Relaxed point defects in AgBeAlTe3 (Cm)

Each is one defect in a periodic cell, named by the atoms that it adds and removes. Nearby atoms may have rearranged, and its site needn't be the most stable one. Unless it was free, the lattice is the bulk crystal's, which may come from another functional.

One interstitial H atom (Ag8Al8Be8HTe24, charge +1), loosely relaxed in r2SCAN+rVV10:
49
Lattice="2.6534 8.386 -5.5541 2.6534 -8.386 -5.5541 -11.4925 0 -5.4996" pbc="T T T"
Be -2.34 0.011 -14.703
Al -5.525 2.091 -12.906
Al -5.493 -2.112 -12.8
Te -6.11 -4.223 -11.352
Te 0.971 -2.099 -11.409
Te -6.128 0.012 -11.365
Te 0.958 2.091 -11.409
Te -6.07 4.202 -11.39
Ag -1.768 -2.101 -11.103
Ag -1.777 2.101 -11.095
H 4.614 -0.498 -9.728
Te -2.624 -4.201 -9.532
Te -2.623 -0.003 -9.533
Te 4.438 2.113 -9.509
Te -2.62 4.207 -9.53
Te 4.414 -2.232 -9.449
Be 1.958 -2.116 -9.154
Be -4.998 0.001 -9.158
Be 2.026 2.078 -9.196
Be -4.994 4.19 -9.161
Be -4.995 -4.192 -9.146
Te 1.38 4.194 -8.059
Te -5.654 -6.291 -7.992
Te 1.361 -4.217 -8.01
Te -5.659 -2.094 -8.003
Te 1.387 -0.003 -8.007
Te -5.651 2.103 -8.003
Te -5.657 6.292 -8
Al -1.187 -4.195 -7.402
Al -8.2 -2.105 -7.41
Al -1.168 -0.003 -7.413
Al -8.185 2.107 -7.388
Al -1.161 4.192 -7.414
Te -1.694 -2.094 -5.866
Te -1.689 2.1 -5.872
Te -8.694 -0.004 -5.842
Ag 2.697 4.188 -5.684
Ag 2.637 -4.193 -5.582
Ag -4.426 -2.088 -5.563
Ag -4.423 2.086 -5.553
Ag 2.614 0.062 -5.545
Te 1.798 -2.083 -4.015
Te -5.274 -0.004 -3.967
Te 1.792 2.193 -3.988
Be -0.591 -2.107 -3.667
Be -0.611 2.11 -3.664
Te -1.287 -0.006 -2.527
Al -3.822 0.004 -1.847
Ag 0.114 0.36 -0.253

One interstitial H atom (Ag8Al8Be8HTe24, charge -1), loosely relaxed in r2SCAN+rVV10:
49
Lattice="2.6534 8.386 -5.5541 2.6534 -8.386 -5.5541 -11.4925 0 -5.4996" pbc="T T T"
Be -2.437 -0.023 -14.747
Al -5.506 2.637 -13.121
Al 1.471 0.001 -12.933
Al -5.625 -2.034 -12.81
Te 0.962 -2.089 -11.373
Te -6.049 0.179 -11.448
Te 0.932 2.104 -11.387
Te -6.163 -4.193 -11.321
Ag -1.775 -2.036 -11.057
Ag -8.755 0.04 -11.067
Ag -1.811 2.121 -11.075
Te -6.277 4.195 -11.128
Te 4.39 2.046 -9.579
Te -2.585 -4.189 -9.532
Te 4.418 -2.063 -9.463
Te -2.672 0.033 -9.477
Te -2.695 4.197 -9.46
Be -4.968 -4.193 -9.153
Be 2.041 -2.075 -9.15
Be -5.093 0.026 -9.194
Be 2.034 2.087 -9.171
Be -5.078 4.194 -9.005
H -7.859 -4.194 -8.256
Te -5.632 -6.293 -7.998
Te 1.364 -4.198 -8.038
Te -5.631 -2.092 -8
Te 1.36 0.004 -7.97
Te 1.367 4.188 -7.998
Te -5.73 2.073 -7.909
Te -5.73 6.315 -7.908
Al -8.159 -2.635 -7.568
Al -1.165 -4.195 -7.39
Al -1.186 -0.009 -7.38
Al -1.18 4.189 -7.372
Al -8.278 2.034 -7.255
Te -8.702 -0.179 -5.893
Te -1.727 -2.11 -5.832
Te -1.693 2.082 -5.821
Ag 2.532 -4.196 -5.579
Ag -4.471 -2.108 -5.52
Ag -11.408 -0.049 -5.512
Ag -4.429 2.046 -5.504
Ag 2.458 4.187 -5.487
Te 1.735 -2.051 -4.026
Te -5.323 -0.024 -3.921
Te 1.764 2.055 -3.907
Be -0.62 -2.096 -3.619
Be -0.613 2.066 -3.597
Te -1.29 -0.016 -2.416

One interstitial H atom (Ag8Al8Be8HTe24, atomic moments summing to 0.5 μB), loosely relaxed in r2SCAN+rVV10:
49
Lattice="2.6534 8.386 -5.5541 2.6534 -8.386 -5.5541 -11.4925 0 -5.4996" pbc="T T T"
Ag -6.157 -0.009 -16.575
Be -2.382 0.015 -14.608
Al -5.567 -2.095 -12.861
Al -5.575 2.116 -12.867
Al 1.529 0.001 -12.803
Te -6.103 -4.226 -11.361
Te 0.977 -2.113 -11.305
Te -6.096 0.014 -11.328
Te 0.993 2.113 -11.285
Te -6.094 4.204 -11.302
Ag -8.844 -4.2 -11.025
Ag -1.767 -2.06 -11.047
Ag -8.834 -0.032 -11.029
Ag -1.758 2.232 -11.049
Ag -8.834 4.196 -10.983
Te -2.608 -4.159 -9.463
Te 4.456 -2.089 -9.475
Te -2.6 0.055 -9.49
Te 4.463 2.088 -9.488
Te -2.633 4.239 -9.369
Be -5.007 -4.23 -9.166
Be 2.074 -2.107 -9.104
Be -4.982 0.008 -9.133
Be 2.086 2.11 -9.089
Be -5.026 4.195 -9.084
Te -5.71 -2.137 -8.087
Te 1.42 -4.226 -7.971
Te 1.403 -0.004 -7.958
Te -5.688 -6.276 -7.924
Te -5.67 2.078 -7.939
Te 1.416 4.198 -7.926
Te -5.679 6.291 -7.925
Al -1.146 -0.01 -7.364
Al -1.12 -4.227 -7.349
Al -8.209 -2.106 -7.316
Al -8.217 2.072 -7.342
Al -1.118 4.184 -7.297
Ag -4.272 -2.621 -5.847
Te -1.601 -2.125 -5.809
Te -8.713 -0.01 -5.759
Te -1.673 2.066 -5.783
Ag -4.409 2.151 -5.519
H -4.956 -1.192 -5.083
Te 1.806 2.065 -3.953
Te 1.801 -2.109 -3.922
Te -5.301 0.19 -3.738
Be -0.58 -2.107 -3.551
Be -0.572 2.07 -3.574
Te -1.253 -0.012 -2.395
